Relaxed structures: NiAl3 with Fe on 2 of 8 Ni sites and Bi on 12 of 24 Al sites

The cell and atoms relaxed within their starting symmetry. The learned potential PET-MAD chose the sites of any additives.

The crystal (Al12Bi12Fe2Ni6), relaxed in r2SCAN:
{"group": "P-1", "cell": {"a": 8.662, "b": 9.328, "c": 10.687, "alpha": 114.51, "beta": 101.93, "gamma": 103.71}, "sites": [["Al", "2i", 0.053, 0.2722, 0.882], ["Al", "2i", 0.0564, 0.7926, 0.9094], ["Al", "2i", 0.254, 0.141, 0.0985], ["Al", "2i", 0.2546, 0.6663, 0.7581], ["Al", "2i", 0.413, 0.3359, 0.9979], ["Al", "2i", 0.4179, 0.9004, 0.0378], ["Bi", "2i", 0.0458, 0.577, 0.3093], ["Bi", "2i", 0.0621, 0.1101, 0.3153], ["Bi", "2i", 0.2542, 0.1438, 0.6803], ["Bi", "2i", 0.3128, 0.6814, 0.1552], ["Bi", "2i", 0.4579, 0.8496, 0.6514], ["Bi", "2i", 0.4751, 0.5006, 0.6648], ["Fe", "2i", 0.272, 0.9655, 0.852], ["Ni", "2i", 0.212, 0.3906, 0.1377], ["Ni", "2i", 0.2183, 0.9291, 0.1684], ["Ni", "2i", 0.2851, 0.4777, 0.8691]]}
